Relaxed structures: Imm2 SrSi6N8(010) on R-3c InBO3(10-14)

1 cell of SrSi6N8(010) on 1 of InBO3(10-14), with [001] along [1-210]; the film is strained by +0.7% and −3.4% in the plane and +1.1% along its normal. The learned potential PET-MAD placed the film on the substrate, for up to three pairs of terminations. DFT then relaxed up to 6 Å on each side of the interface, with the rest of the substrate held and the rest of the film rigid, and the same atoms of each slab alone.

The interface (14 B, 14 In, 32 N, 42 O, 24 Si and 4 Sr atoms), relaxed in r2SCAN+rVV10:
130
Lattice="4.8395 0 0 0 7.5975 0 0 0 50.4" pbc="T T F"
O 3.188 1.444 6.526
O 1.648 5.245 6.526
B 2.482 2.333 7.247
O 1.082 2.351 7.221
B 2.356 6.133 7.247
O 3.754 6.149 7.22
In 4.783 0.481 7.412
In 0.053 4.28 7.411
O 3.124 3.273 8.083
O 1.713 7.07 8.087
O 4.143 0.775 9.428
O 0.694 4.572 9.428
B 0.001 1.67 10.201
O 1.375 1.676 10.158
In 2.441 3.561 10.16
O 3.464 5.474 10.159
B 4.838 5.469 10.2
In 2.396 7.36 10.16
O 4.157 2.56 10.99
O 0.68 6.361 10.988
O 3.109 0.087 12.204
O 1.731 3.886 12.204
O 1.042 0.965 13.012
B 2.42 0.965 13.012
In 0 2.864 13.012
B 2.42 4.764 13.012
O 3.798 4.764 13.012
In 0 6.663 13.012
O 3.109 1.843 13.82
O 1.731 5.641 13.82
O 0.689 3.17 15.043
O 4.151 6.969 15.043
B 0 0.249 15.851
O 1.378 0.249 15.851
In 2.42 2.148 15.851
B 0 4.048 15.851
O 3.462 4.048 15.851
In 2.42 5.947 15.851
O 4.151 1.127 16.66
O 0.689 4.925 16.66
O 1.731 2.454 17.882
O 3.109 6.253 17.882
In 0 1.432 18.691
B 2.42 3.332 18.691
O 3.798 3.332 18.691
In 0 5.231 18.691
O 1.042 7.13 18.691
B 2.42 7.13 18.691
O 3.109 0.41 19.499
O 1.731 4.209 19.499
O 0.676 1.724 20.728
O 4.167 5.516 20.71
In 2.417 0.757 21.543
B 4.836 2.626 21.514
O 3.458 2.658 21.477
In 2.416 4.545 21.545
B 0.004 6.407 21.496
O 1.379 6.439 21.528
O 0.698 3.478 22.332
O 4.136 7.278 22.292
O 3.192 4.987 23.561
O 1.73 1.037 23.654
O 3.918 1.766 24.009
O 0.951 5.513 24.246
B 2.599 1.86 24.33
In 4.828 7.443 24.276
In 4.801 3.645 24.375
B 2.305 5.558 24.43
O 2.237 3.086 25.004
O 2.778 6.301 25.5
N 0.171 2.844 26.432
N 0.341 7.496 26.351
N 2.72 1.194 26.506
Si 1.878 2.727 26.654
Si 2.001 7.24 26.709
Si 4.389 1.317 26.978
N 2.356 3.537 28.035
Sr 4.525 5.064 28.16
N 2.309 6.544 28.189
Si 4.41 1.314 29.292
Si 2.037 2.891 29.56
Si 2.021 7.33 29.634
N 2.745 1.313 29.786
N 0.33 2.735 29.928
N 0.32 7.519 29.974
N 2.757 3.731 30.912
N 2.737 6.539 31.005
N 0.34 5.117 31.107
Si 4.458 3.549 31.294
Si 4.447 6.68 31.311
Si 1.994 5.112 31.628
Sr 2.132 1.314 32.796
N 4.763 2.874 32.796
N 4.763 7.35 32.796
Si 1.994 5.112 33.964
Si 4.452 3.546 34.292
Si 4.453 6.677 34.291
N 0.341 5.111 34.488
N 2.746 3.707 34.632
N 2.748 6.516 34.632
N 0.326 2.719 35.645
N 0.327 7.507 35.644
N 2.76 1.313 35.787
Si 2.032 2.878 35.985
Si 2.033 7.345 35.984
Si 4.413 1.314 36.312
N 2.344 3.551 37.48
Sr 4.552 5.113 37.48
N 2.344 6.673 37.48
Si 4.414 1.313 38.648
Si 2.039 2.877 38.973
Si 2.038 7.345 38.973
N 2.764 1.312 39.169
N 0.329 2.719 39.306
N 0.328 7.505 39.306
N 2.741 3.708 40.334
N 2.74 6.514 40.333
N 0.325 5.111 40.499
Si 4.446 3.537 40.639
Si 4.446 6.686 40.637
Si 1.987 5.112 41.037
N 4.792 2.824 42.149
N 4.79 7.407 42.146
Sr 2.138 1.317 42.245
Si 4.205 3.717 43.399
Si 1.962 5.114 43.434
Si 4.205 6.512 43.396
N 0.259 5.116 43.843
N 2.652 3.603 43.895
N 2.653 6.624 43.892

The strained slab of Imm2 SrSi6N8(010) alone (32 N, 24 Si and 4 Sr atoms), relaxed in r2SCAN+rVV10:
60
Lattice="4.8395 0 0 0 7.5975 0 0 0 30.72" pbc="T T F"
N 0.239 2.83 6.607
N 0.239 7.415 6.607
N 2.689 1.324 6.651
Si 4.39 1.324 7.068
Si 1.796 2.724 7.085
Si 1.796 7.521 7.085
Sr 4.581 5.123 8.229
N 2.374 3.621 8.343
N 2.374 6.624 8.343
Si 4.408 1.324 9.443
Si 2.037 2.902 9.845
Si 2.036 7.343 9.846
N 2.75 1.324 9.998
N 0.331 2.724 10.157
N 0.33 7.521 10.158
N 2.756 3.716 11.191
N 2.756 6.53 11.191
N 0.353 5.122 11.322
Si 4.468 3.553 11.517
Si 4.468 6.692 11.517
Si 2.002 5.123 11.85
Sr 2.14 1.325 13.018
N 4.772 2.885 13.018
N 4.772 7.36 13.018
Si 2.002 5.122 14.186
Si 4.46 3.557 14.513
Si 4.462 6.687 14.513
N 0.349 5.122 14.71
N 2.754 3.717 14.854
N 2.756 6.526 14.854
N 0.334 2.729 15.867
N 0.335 7.517 15.866
N 2.769 1.323 16.009
Si 2.041 2.889 16.207
Si 2.042 7.355 16.206
Si 4.422 1.324 16.534
N 2.352 3.561 17.702
Sr 4.56 5.123 17.702
N 2.352 6.683 17.702
Si 4.422 1.323 18.87
Si 2.047 2.888 19.195
Si 2.046 7.356 19.195
N 2.772 1.322 19.391
N 0.337 2.729 19.528
N 0.336 7.515 19.527
N 2.749 3.719 20.556
N 2.748 6.524 20.555
N 0.333 5.122 20.721
Si 4.455 3.548 20.86
Si 4.454 6.697 20.859
Si 1.996 5.123 21.259
N 4.801 2.834 22.371
N 4.799 7.417 22.367
Sr 2.147 1.327 22.466
Si 4.214 3.727 23.621
Si 4.214 6.522 23.617
Si 1.971 5.124 23.656
N 2.66 3.614 24.117
N 0.267 5.126 24.064
N 2.662 6.634 24.113
